Relaxed crystal structures

Sc3CdC2 (P63/mmc), relaxed in r2SCAN:
{"group": "P6_3/mmc", "cell": {"a": 3.349, "c": 21.239}, "sites": [["Sc", "2a", 0, 0, 0], ["Sc", "4f", "1/3", "2/3", 0.1171], ["Cd", "2b", 0, 0, 0.25], ["C", "4f", "1/3", "2/3", 0.5685]]}

Lu3C2Sb (P63/mmc), relaxed in r2SCAN:
{"group": "P6_3/mmc", "cell": {"a": 3.499, "c": 20.936}, "sites": [["Lu", "2a", 0, 0, 0], ["Lu", "4f", "1/3", "2/3", 0.1279], ["C", "4f", "1/3", "2/3", 0.5719], ["Sb", "2b", 0, 0, 0.25]]}
